Relaxed structures from a DFT study of SiCl2SiCl3 adsorbed on Si-terminated ZrSi2(021) (axes c < a < b)

They can include metastable forms and reference structures, such as a clean host or a free molecule. Learned potentials proposed many of the starting structures, and made any amorphous part.

A slab (Cl5Si38Zr18), relaxed in rev-vdW-DF2 with the first 30 atoms held:
61
Lattice="9.9472 0 0 -3.7619 9.2084 0 0 0 27.5" pbc="T T F"
Si 2.498 0.55 6
Si 4.559 3.619 6
Si 6.621 6.689 6
Si 7.399 1.712 6.352
Si -0.487 4.781 6.352
Si 1.575 7.851 6.352
Zr 9.669 0.187 7.045
Zr 1.783 3.256 7.045
Zr 3.845 6.326 7.045
Zr 4.782 1.242 7.301
Zr 6.844 4.311 7.301
Zr -1.041 7.381 7.301
Si -0.833 2.787 7.993
Si 1.229 5.856 7.993
Si 3.291 8.926 7.993
Si 2.007 0.879 8.345
Si 4.068 3.949 8.345
Si 6.13 7.018 8.345
Si 5.917 2.707 9.291
Si -1.969 5.777 9.291
Si 0.093 8.846 9.291
Si 8.756 0.8 9.642
Si 0.871 3.869 9.642
Si 2.932 6.939 9.642
Zr 3.141 2.345 10.335
Zr 5.202 5.414 10.335
Zr -2.683 8.484 10.335
Zr 6.14 0.33 10.591
Zr 8.202 3.4 10.591
Zr 0.316 6.469 10.591
Si 0.495 1.873 11.292
Si 2.567 4.959 11.305
Si 4.632 8.023 11.283
Si 5.443 3.04 11.628
Si -0.418 9.169 11.64
Si -2.464 6.111 11.653
Si 7.266 1.822 12.594
Si -0.619 4.875 12.586
Si 1.419 7.941 12.576
Si 2.229 2.933 12.971
Si 4.341 6.051 13.047
Si -3.56 9.066 13.027
Zr 4.576 1.361 13.554
Zr 6.659 4.456 13.63
Zr -1.254 7.523 13.627
Zr 1.665 5.581 13.928
Zr 3.727 8.637 13.868
Zr -0.374 2.484 13.972
Si 3.97 3.934 14.341
Si 1.921 0.981 14.44
Si 5.959 7.163 14.584
Si 6.968 1.973 14.921
Si -0.886 5.061 14.909
Si 1.185 8.161 14.899
Si 3.236 3.775 16.533
Cl 2.149 5.61 16.803
Cl -0.23 2.192 16.923
Si 1.752 2.293 17.652
Cl 2.471 0.384 17.91
Cl 4.82 3.802 17.885
Cl 1.496 3.094 19.534

A slab (Cl5Si38Zr18), relaxed in rev-vdW-DF2 with the first 30 atoms held:
61
Lattice="9.9472 0 0 -3.7619 9.2084 0 0 0 27.5" pbc="T T F"
Si 2.498 0.55 6
Si 4.559 3.619 6
Si 6.621 6.689 6
Si 7.399 1.712 6.352
Si -0.487 4.781 6.352
Si 1.575 7.851 6.352
Zr 9.669 0.187 7.045
Zr 1.783 3.256 7.045
Zr 3.845 6.326 7.045
Zr 4.782 1.242 7.301
Zr 6.844 4.311 7.301
Zr -1.041 7.381 7.301
Si -0.833 2.787 7.993
Si 1.229 5.856 7.993
Si 3.291 8.926 7.993
Si 2.007 0.879 8.345
Si 4.068 3.949 8.345
Si 6.13 7.018 8.345
Si 5.917 2.707 9.291
Si -1.969 5.777 9.291
Si 0.093 8.846 9.291
Si 8.756 0.8 9.642
Si 0.871 3.869 9.642
Si 2.932 6.939 9.642
Zr 3.141 2.345 10.335
Zr 5.202 5.414 10.335
Zr -2.683 8.484 10.335
Zr 6.14 0.33 10.591
Zr 8.202 3.4 10.591
Zr 0.316 6.469 10.591
Si 0.51 1.886 11.283
Si 2.566 4.957 11.305
Si 4.638 8.041 11.292
Si 5.43 3.02 11.628
Si -2.462 6.128 11.64
Si -0.404 9.178 11.653
Si 7.246 1.793 12.595
Si -0.629 4.891 12.575
Si 1.439 7.938 12.586
Si 2.225 2.901 13.047
Si 4.314 6.036 12.971
Si -3.554 9.075 13.027
Zr 4.579 1.359 13.629
Zr 6.656 4.457 13.555
Zr -1.253 7.524 13.626
Zr -0.401 2.492 13.868
Zr 1.648 5.557 13.928
Zr 3.744 8.614 13.974
Si 4.043 4.045 14.34
Si 6.005 7.06 14.439
Si 1.808 0.984 14.584
Si 6.994 2.011 14.921
Si -0.923 5.025 14.898
Si 1.164 8.114 14.908
Si 3.908 4.779 16.533
Cl 1.8 5.098 16.803
Cl 4.065 8.586 16.922
Si 4.723 6.712 17.65
Cl 4.48 3.301 17.884
Cl 6.761 6.766 17.909
Cl 3.885 6.646 19.533

A slab (Cl5Si38Zr18), relaxed in rev-vdW-DF2 with the first 30 atoms held:
61
Lattice="9.9472 0 0 -3.7619 9.2084 0 0 0 27.5" pbc="T T F"
Si 2.498 0.55 6
Si 4.559 3.619 6
Si 6.621 6.689 6
Si 7.399 1.712 6.352
Si -0.487 4.781 6.352
Si 1.575 7.851 6.352
Zr 9.669 0.187 7.045
Zr 1.783 3.256 7.045
Zr 3.845 6.326 7.045
Zr 4.782 1.242 7.301
Zr 6.844 4.311 7.301
Zr -1.041 7.381 7.301
Si -0.833 2.787 7.993
Si 1.229 5.856 7.993
Si 3.291 8.926 7.993
Si 2.007 0.879 8.345
Si 4.068 3.949 8.345
Si 6.13 7.018 8.345
Si 5.917 2.707 9.291
Si -1.969 5.777 9.291
Si 0.093 8.846 9.291
Si 8.756 0.8 9.642
Si 0.871 3.869 9.642
Si 2.932 6.939 9.642
Zr 3.141 2.345 10.335
Zr 5.202 5.414 10.335
Zr -2.683 8.484 10.335
Zr 6.14 0.33 10.591
Zr 8.202 3.4 10.591
Zr 0.316 6.469 10.591
Si 0.51 1.886 11.283
Si 2.566 4.956 11.305
Si 4.638 8.041 11.292
Si 5.43 3.02 11.628
Si -2.461 6.128 11.64
Si -0.404 9.178 11.653
Si 7.246 1.793 12.594
Si -0.629 4.892 12.576
Si 1.439 7.938 12.586
Si 2.226 2.901 13.048
Si 4.313 6.035 12.971
Si -3.554 9.075 13.027
Zr 4.579 1.358 13.63
Zr 6.657 4.457 13.555
Zr -1.253 7.524 13.627
Zr -0.401 2.492 13.868
Zr 1.649 5.557 13.928
Zr 3.744 8.615 13.972
Si 4.044 4.045 14.341
Si 6.004 7.059 14.44
Si 1.808 0.983 14.585
Si 6.994 2.011 14.921
Si -0.921 5.025 14.899
Si 1.165 8.114 14.908
Si 3.916 4.783 16.534
Cl 1.808 5.098 16.805
Cl 4.068 8.59 16.925
Si 4.731 6.717 17.651
Cl 4.491 3.304 17.883
Cl 6.77 6.777 17.905
Cl 3.898 6.65 19.536

A slab (Cl5Si38Zr18), relaxed in rev-vdW-DF2 with the first 30 atoms held:
61
Lattice="9.9472 0 0 -3.7619 9.2084 0 0 0 27.5" pbc="T T F"
Si 2.498 0.55 6
Si 4.559 3.619 6
Si 6.621 6.689 6
Si 7.399 1.712 6.352
Si -0.487 4.781 6.352
Si 1.575 7.851 6.352
Zr 9.669 0.187 7.045
Zr 1.783 3.256 7.045
Zr 3.845 6.326 7.045
Zr 4.782 1.242 7.301
Zr 6.844 4.311 7.301
Zr -1.041 7.381 7.301
Si -0.833 2.787 7.993
Si 1.229 5.856 7.993
Si 3.291 8.926 7.993
Si 2.007 0.879 8.345
Si 4.068 3.949 8.345
Si 6.13 7.018 8.345
Si 5.917 2.707 9.291
Si -1.969 5.777 9.291
Si 0.093 8.846 9.291
Si 8.756 0.8 9.642
Si 0.871 3.869 9.642
Si 2.932 6.939 9.642
Zr 3.141 2.345 10.335
Zr 5.202 5.414 10.335
Zr -2.683 8.484 10.335
Zr 6.14 0.33 10.591
Zr 8.202 3.4 10.591
Zr 0.316 6.469 10.591
Si 0.512 1.883 11.286
Si 2.575 4.958 11.276
Si 4.631 8.019 11.276
Si -0.401 9.178 11.648
Si 5.4 3.058 11.661
Si -2.489 6.122 11.661
Si 7.231 1.827 12.574
Si -0.656 4.892 12.574
Si 1.417 7.957 12.588
Si 2.275 2.962 13.025
Si 4.325 6.004 12.985
Si -3.581 9.051 13.026
Zr 4.587 1.387 13.634
Zr 6.621 4.462 13.634
Zr -1.249 7.507 13.635
Zr -0.412 2.503 13.815
Zr 1.673 5.553 13.872
Zr 3.74 8.629 13.871
Si 1.894 0.955 14.434
Si 3.916 4.094 14.533
Si 5.938 7.105 14.533
Si 7.037 1.964 14.907
Si -0.857 5.02 14.907
Si 1.212 8.095 14.925
Si 1.465 1.242 16.738
Cl 9.584 0.454 17.362
Cl 1.523 3.23 17.367
Cl 4.883 0.942 17.944
Cl -0.769 7.375 17.929
Si 2.973 0.209 18.221
Cl 2.418 0.574 20.16
